Relaxed structures: In0.0625Ga0.9375Sb/InAs on GaSb(001)

Each layer is strained to the substrate's lattice, and an alloy is one quasirandom cell.

A superlattice of the two layers (As24Ga22In26Sb24), relaxed in r2SCAN:
96
Lattice="8.6394 0 0 0 8.6394 0 0 0 36.6812" pbc="T T T"
In 0 0 0.779
Ga 4.32 0 0.806
Ga 0 4.32 0.791
Ga 4.32 4.32 0.805
Sb 2.157 4.32 2.332
Sb 6.482 4.32 2.332
Sb 2.24 0 2.409
Sb 6.399 0 2.409
Ga 2.175 2.179 3.888
Ga 6.464 2.179 3.888
Ga 2.175 6.46 3.888
Ga 6.464 6.46 3.888
Sb 0 2.16 5.402
Sb 4.32 2.172 5.425
Sb 0 6.479 5.402
Sb 4.32 6.467 5.425
Ga 0 0 6.936
Ga 4.32 0 6.94
Ga 0 4.32 6.934
Ga 4.32 4.32 6.936
Sb 2.173 4.32 8.449
Sb 6.466 4.32 8.449
Sb 2.16 0 8.472
Sb 6.479 0 8.473
Ga 2.179 2.175 9.986
Ga 6.461 2.175 9.986
Ga 2.179 6.464 9.986
Ga 6.461 6.464 9.986
Sb 0 2.242 11.469
Sb 4.32 2.158 11.548
Sb 0 6.397 11.469
Sb 4.32 6.481 11.548
In 0 0 13.094
Ga 4.32 0 13.091
Ga 0 4.32 13.078
Ga 4.32 4.32 13.08
Sb 2.161 4.32 14.616
Sb 6.478 4.32 14.616
Sb 2.249 0 14.708
Sb 6.39 0 14.708
Ga 2.18 2.184 16.189
Ga 6.459 2.184 16.189
Ga 2.18 6.456 16.189
Ga 6.459 6.456 16.189
Sb 0 2.163 17.679
Sb 4.32 2.186 17.724
Sb 0 6.477 17.679
Sb 4.32 6.453 17.724
In 0 0 19.435
In 4.32 0 19.447
In 0 4.32 19.441
In 4.32 4.32 19.493
As 2.157 0 20.961
As 6.483 0 20.961
As 2.146 4.32 20.979
As 6.493 4.32 20.979
In 2.156 2.156 22.489
In 6.484 2.156 22.489
In 2.156 6.483 22.489
In 6.484 6.483 22.489
As 0 2.158 24.005
As 4.32 2.159 23.998
As 0 6.482 24.005
As 4.32 6.48 23.998
In 0 0 25.518
In 4.32 0 25.515
In 0 4.32 25.517
In 4.32 4.32 25.516
As 2.159 0 27.027
As 6.48 0 27.027
As 2.16 4.32 27.031
As 6.48 4.32 27.031
In 2.157 2.157 28.543
In 6.482 2.157 28.543
In 2.157 6.483 28.543
In 6.482 6.483 28.543
As 4.32 2.149 30.048
As 4.32 6.491 30.048
As 0 2.156 30.062
As 0 6.484 30.062
In 4.32 4.32 31.536
In 0 0 31.587
In 4.32 0 31.58
In 0 4.32 31.572
As 2.163 0 33.105
As 6.477 0 33.105
As 2.181 4.32 33.06
As 6.459 4.32 33.06
In 2.183 2.181 34.595
In 6.456 2.181 34.595
In 2.183 6.459 34.595
In 6.456 6.459 34.595
As 0 2.264 36.074
As 0 6.376 36.074
As 4.32 2.161 36.166
As 4.32 6.479 36.166
